Relaxed structures: P4/mmm Ba2Nb5O9(001) on I-42d CuPN2(101)

5 cells of Ba2Nb5O9(001) on 4 of CuPN2(101), with [2-10] along [10-1]; the film is strained by −4.5% and −4.9% in the plane and +3.4% along its normal. The learned potential PET-MAD placed the film on the substrate, for up to three pairs of terminations. DFT then relaxed up to 6 Å on each side of the interface, with the rest of the substrate held and the rest of the film rigid, and the same atoms of each slab alone.

The interface (10 Ba, 40 Cu, 80 N, 25 Nb, 45 O and 40 P atoms), relaxed in r2SCAN+rVV10:
240
Lattice="0 8.8651 0 -8.9001 0 0 0 0 46.08" pbc="T T F"
Cu -8.887 6.995 7.119
Cu -4.437 6.995 7.119
N -7.353 8.017 7.231
N -2.903 8.017 7.231
Cu -8.682 0.445 7.936
Cu -4.232 0.445 7.936
N -7.778 2.101 8.54
N -3.328 2.101 8.54
P -4.482 3.327 8.543
P -0.032 3.327 8.543
N -5.594 6.464 8.568
N -1.144 6.464 8.568
P -6.693 7.699 8.638
P -2.243 7.699 8.638
N -5.893 0.247 9.176
N -1.442 0.247 9.176
N -8.145 4.657 9.229
N -3.695 4.657 9.229
P -6.66 1.656 9.617
P -2.21 1.656 9.617
P -8.895 6.029 9.643
P -4.445 6.029 9.643
N -5.538 2.832 9.883
N -1.088 2.832 9.883
N -7.771 7.242 9.886
N -3.321 7.242 9.886
Cu -6.67 4.378 10.521
Cu -2.22 4.378 10.521
Cu -8.893 8.808 10.573
Cu -4.443 8.808 10.573
N -7.431 1.325 11.091
N -2.981 1.325 11.091
N -5.222 5.767 11.111
N -0.772 5.767 11.111
Cu -4.469 2.68 11.557
Cu -0.019 2.68 11.557
Cu -6.676 7.136 11.571
Cu -2.226 7.136 11.571
N -7.789 4.273 12.366
N -3.339 4.273 12.366
N -5.565 8.707 12.37
N -1.115 8.707 12.37
P -6.682 1.048 12.509
P -2.232 1.048 12.509
P -4.455 5.477 12.516
P -0.005 5.477 12.516
N -5.939 2.434 13.011
N -1.489 2.434 13.011
N -8.164 6.867 13.011
N -3.714 6.867 13.011
P -6.675 3.821 13.492
P -2.225 3.821 13.492
P -4.45 8.254 13.492
P 0 8.254 13.492
N -7.788 0.587 13.647
N -3.337 0.587 13.647
N -5.563 5.02 13.647
N -1.113 5.02 13.647
Cu -4.45 2.164 14.454
Cu 0 2.164 14.454
Cu -6.675 6.596 14.454
Cu -2.225 6.596 14.454
N -7.411 3.551 14.935
N -2.961 3.551 14.935
N -5.186 7.983 14.935
N -0.736 7.983 14.935
Cu -6.675 0.506 15.416
Cu -2.225 0.506 15.416
Cu -4.45 4.938 15.416
Cu 0 4.938 15.416
N -5.563 2.082 16.223
N -1.113 2.082 16.223
N -7.788 6.515 16.223
N -3.337 6.515 16.223
P -6.675 3.28 16.378
P -2.225 3.28 16.378
P -4.45 7.713 16.378
P 0 7.713 16.378
N -8.164 0.235 16.859
N -3.714 0.235 16.859
N -5.939 4.668 16.859
N -1.489 4.668 16.859
P -4.45 1.623 17.34
P 0 1.623 17.34
P -6.675 6.055 17.34
P -2.225 6.055 17.34
N -7.788 2.821 17.496
N -3.337 2.821 17.496
N -5.563 7.253 17.496
N -1.113 7.253 17.496
Cu -4.45 4.397 18.303
Cu 0 4.397 18.303
Cu -6.675 8.83 18.303
Cu -2.225 8.83 18.303
N -5.186 1.352 18.784
N -0.736 1.352 18.784
N -7.411 5.785 18.784
N -2.961 5.785 18.784
Cu -6.675 2.74 19.265
Cu -2.225 2.74 19.265
Cu -4.45 7.172 19.265
Cu 0 7.172 19.265
N -5.563 4.316 20.072
N -1.113 4.316 20.072
N -7.788 8.749 20.072
N -3.337 8.749 20.072
P -4.45 1.082 20.227
P 0 1.082 20.227
P -6.675 5.514 20.227
P -2.225 5.514 20.227
N -8.164 2.469 20.708
N -3.714 2.469 20.708
N -5.939 6.902 20.708
N -1.489 6.902 20.708
P -0.011 3.846 21.215
P -4.457 3.85 21.204
P -6.682 8.291 21.203
P -2.224 8.295 21.192
N -3.343 5.059 21.347
N -5.564 0.629 21.354
N -1.103 0.626 21.361
N -7.787 5.049 21.354
Cu -8.858 6.63 22.098
Cu -4.434 6.646 22.129
Cu -6.702 2.178 22.212
Cu -2.218 2.179 22.189
N -5.203 3.553 22.638
N -7.439 8.036 22.631
N -2.975 8.063 22.619
N -0.744 3.569 22.663
Cu -6.715 4.954 23.102
Cu -2.212 4.954 23.09
Cu -4.504 0.532 23.188
Cu -0.048 0.59 23.206
N -1.081 6.577 23.747
N -5.582 6.52 23.817
N -7.769 2.113 23.934
N -3.307 2.053 23.877
P -4.43 3.24 24.085
P -0.024 3.261 24.145
P -2.24 7.723 24.059
P -6.665 7.76 24.074
N -3.658 4.645 24.489
N -5.931 0.244 24.578
N -8.221 4.692 24.629
N -1.462 0.194 24.677
P -4.439 6.058 24.96
P -0.114 6.135 25.029
N -3.363 7.253 25.099
P -6.698 1.609 25.207
P -2.316 1.607 25.204
N -5.512 2.82 25.248
N -7.808 7.299 25.199
N -1.126 2.811 25.284
Cu -6.561 4.538 25.604
Cu -2.078 4.544 25.783
N -5.081 5.742 26.386
N -0.971 6.105 26.355
Cu -0.754 8.3 26.459
Cu -6.671 6.786 26.69
Ba -3.354 7.297 27.813
Ba -5.154 3.79 28.139
Ba -1.597 2.179 28.202
Ba -6.964 0.463 28.297
Ba -8.769 5.584 28.514
O -0.689 8.439 28.487
O -4.314 1.192 28.596
O -7.881 3.005 28.634
O -2.611 4.672 28.609
O -6.272 6.704 28.639
Nb -4.298 1.212 30.485
Nb -7.863 3.006 30.544
Nb -2.571 4.779 30.501
Nb -6.09 6.572 30.53
O -1.66 6.562 30.49
Nb -0.764 8.338 30.471
O -2.519 0.363 30.573
O -8.759 1.235 30.587
O -6.093 2.104 30.58
O -3.441 2.995 30.616
O -0.767 3.893 30.604
O -6.965 4.778 30.614
O -4.336 5.675 30.562
O -7.909 7.447 30.636
O -5.214 8.335 30.647
Ba -6.992 0.347 32.626
O -4.312 1.233 32.617
Ba -1.659 2.121 32.617
O -7.876 3.007 32.616
Ba -5.204 3.886 32.622
O -2.55 4.803 32.597
Ba -8.782 5.68 32.626
O -6.109 6.557 32.607
Ba -3.426 7.451 32.611
O -0.787 8.326 32.562
O -2.545 0.352 34.7
O -8.776 1.238 34.699
O -6.105 2.125 34.7
O -3.436 3.011 34.699
O -0.765 3.898 34.7
O -6.996 4.784 34.699
O -4.325 5.671 34.7
O -1.656 6.557 34.699
O -7.885 7.444 34.7
O -5.216 8.33 34.699
Nb -4.326 1.238 34.777
Nb -7.886 3.011 34.777
Nb -2.546 4.784 34.777
Nb -6.106 6.557 34.777
Nb -0.766 8.33 34.777
O -6.996 0.351 36.712
O -1.656 2.124 36.712
O -5.216 3.897 36.712
O -8.776 5.67 36.712
O -3.436 7.443 36.712
Nb -2.548 0.352 36.891
Nb -8.78 1.233 36.889
Nb -6.109 2.125 36.891
Nb -3.44 3.006 36.889
Nb -0.768 3.898 36.891
Nb -7 4.779 36.889
Nb -4.329 5.671 36.891
Nb -1.66 6.552 36.889
Nb -7.888 7.444 36.891
Nb -5.22 8.325 36.889
Nb -4.328 1.245 38.9
Nb -7.888 3.018 38.9
Nb -2.548 4.791 38.9
Nb -6.108 6.564 38.9
Nb -0.768 8.337 38.9
O -2.546 0.357 38.999
O -8.774 1.241 39.005
O -6.106 2.13 38.999
O -3.434 3.014 39.005
O -0.766 3.903 38.999
O -6.994 4.787 39.005
O -4.326 5.676 38.999
O -1.654 6.56 39.005
O -7.886 7.449 38.999
O -5.214 8.333 39.005

The strained slab of P4/mmm Ba2Nb5O9(001) alone (10 Ba, 25 Nb and 45 O atoms), relaxed in r2SCAN+rVV10:
80
Lattice="0 8.8651 0 -8.9001 0 0 0 0 24" pbc="T T F"
Ba -6.998 0.358 6.73
Ba -1.658 2.131 6.73
Ba -5.218 3.904 6.73
Ba -8.778 5.676 6.73
Ba -3.438 7.45 6.73
O -4.328 1.242 6.801
O -7.889 3.016 6.801
O -2.549 4.788 6.801
O -6.108 6.561 6.801
O -0.768 8.335 6.801
O -2.548 0.356 8.783
O -8.778 1.243 8.783
Nb -4.328 1.243 8.797
O -6.108 2.129 8.783
Nb -7.888 3.016 8.797
O -3.438 3.016 8.783
O -0.768 3.902 8.783
O -6.998 4.789 8.783
Nb -2.548 4.789 8.797
O -4.328 5.675 8.783
Nb -6.108 6.562 8.797
O -1.658 6.562 8.783
O -7.888 7.448 8.783
O -5.218 8.335 8.783
Nb -0.768 8.335 8.797
O -4.328 1.243 10.832
O -7.888 3.016 10.832
O -2.548 4.789 10.832
O -6.108 6.562 10.832
O -0.768 8.335 10.832
Ba -6.999 0.356 10.943
Ba -1.659 2.129 10.943
Ba -5.219 3.902 10.943
Ba -8.779 5.675 10.943
Ba -3.439 7.448 10.943
O -8.779 1.242 12.949
O -3.439 3.015 12.949
O -6.999 4.788 12.949
O -1.659 6.561 12.949
O -5.219 8.334 12.949
O -2.549 0.356 12.95
Nb -4.329 1.242 13.026
O -6.109 2.129 12.95
Nb -7.889 3.015 13.026
O -0.768 3.902 12.95
Nb -2.549 4.788 13.026
O -4.329 5.675 12.95
Nb -6.109 6.561 13.026
O -7.888 7.448 12.95
Nb -0.769 8.335 13.026
O -6.999 0.355 14.962
O -1.659 2.128 14.962
O -5.219 3.901 14.962
O -8.779 5.674 14.962
O -3.439 7.447 14.962
Nb -2.552 0.357 15.141
Nb -8.783 1.237 15.139
Nb -6.112 2.13 15.141
Nb -3.443 3.01 15.139
Nb -0.772 3.903 15.141
Nb -7.003 4.783 15.139
Nb -4.332 5.676 15.141
Nb -1.663 6.556 15.139
Nb -7.892 7.449 15.141
Nb -5.223 8.329 15.139
Nb -4.332 1.249 17.15
Nb -7.892 3.022 17.15
Nb -2.551 4.795 17.15
Nb -6.112 6.568 17.15
Nb -0.771 8.341 17.15
O -2.549 0.361 17.248
O -6.109 2.134 17.248
O -0.769 3.907 17.248
O -4.329 5.68 17.248
O -7.889 7.453 17.248
O -8.777 1.245 17.255
O -3.438 3.018 17.255
O -6.997 4.791 17.255
O -1.657 6.564 17.255
O -5.218 8.337 17.255

The strained slab of P4/mmm Ba2Nb5O9(001) alone (10 Ba, 25 Nb and 45 O atoms), relaxed in r2SCAN+rVV10:
80
Lattice="0 8.8651 0 -8.9001 0 0 0 0 24" pbc="T T F"
Nb -7.28 0.872 6.841
O -2.83 0.872 6.76
O -0.16 1.758 6.761
O -6.39 2.645 6.76
Nb -1.94 2.645 6.841
O -3.72 3.531 6.761
Nb -5.5 4.418 6.841
O -1.05 4.418 6.76
O -7.28 5.304 6.761
O -4.61 6.191 6.76
Nb -0.16 6.191 6.842
O -1.94 7.077 6.761
O -8.17 7.964 6.76
Nb -3.72 7.964 6.841
O -5.5 8.851 6.761
Nb -2.83 0.871 8.848
Nb -0.16 1.758 8.847
Nb -6.39 2.644 8.848
Nb -3.72 3.531 8.847
Nb -1.05 4.418 8.848
Nb -7.28 5.304 8.847
Nb -4.61 6.19 8.848
Nb -1.94 7.077 8.847
Nb -8.17 7.964 8.848
Nb -5.5 8.85 8.846
O -4.61 1.758 9.026
O -8.17 3.531 9.026
O -2.83 5.304 9.026
O -6.39 7.077 9.026
O -1.05 8.85 9.026
Nb -7.28 0.872 10.983
O -2.83 0.872 11.036
O -0.16 1.758 11.036
O -6.39 2.645 11.036
Nb -1.94 2.644 10.983
O -3.72 3.531 11.036
Nb -5.5 4.418 10.983
O -1.05 4.418 11.036
O -7.28 5.304 11.036
O -4.61 6.191 11.036
Nb -0.16 6.19 10.983
O -1.94 7.077 11.036
O -8.17 7.964 11.036
Nb -3.72 7.963 10.983
O -5.5 8.85 11.036
Ba -4.612 1.758 13.04
Ba -8.172 3.531 13.04
Ba -2.832 5.304 13.04
Ba -6.392 7.077 13.04
Ba -1.052 8.85 13.04
O -7.277 0.87 13.172
O -1.937 2.643 13.172
O -5.497 4.416 13.172
O -0.157 6.189 13.172
O -3.717 7.962 13.172
Nb -7.28 0.871 15.198
O -2.829 0.87 15.222
O -0.159 1.758 15.224
O -6.389 2.643 15.222
Nb -1.94 2.644 15.198
O -3.719 3.531 15.224
Nb -5.5 4.417 15.198
O -1.049 4.416 15.222
O -7.279 5.304 15.224
O -4.609 6.189 15.222
Nb -0.16 6.19 15.198
O -1.939 7.077 15.224
O -8.169 7.962 15.222
Nb -3.72 7.963 15.198
O -5.499 8.85 15.224
Ba -4.614 1.759 17.231
Ba -8.174 3.532 17.231
Ba -2.834 5.305 17.231
Ba -6.394 7.078 17.231
Ba -1.054 8.851 17.231
O -7.277 0.867 17.25
O -1.937 2.64 17.25
O -5.497 4.413 17.25
O -0.157 6.186 17.25
O -3.717 7.959 17.25
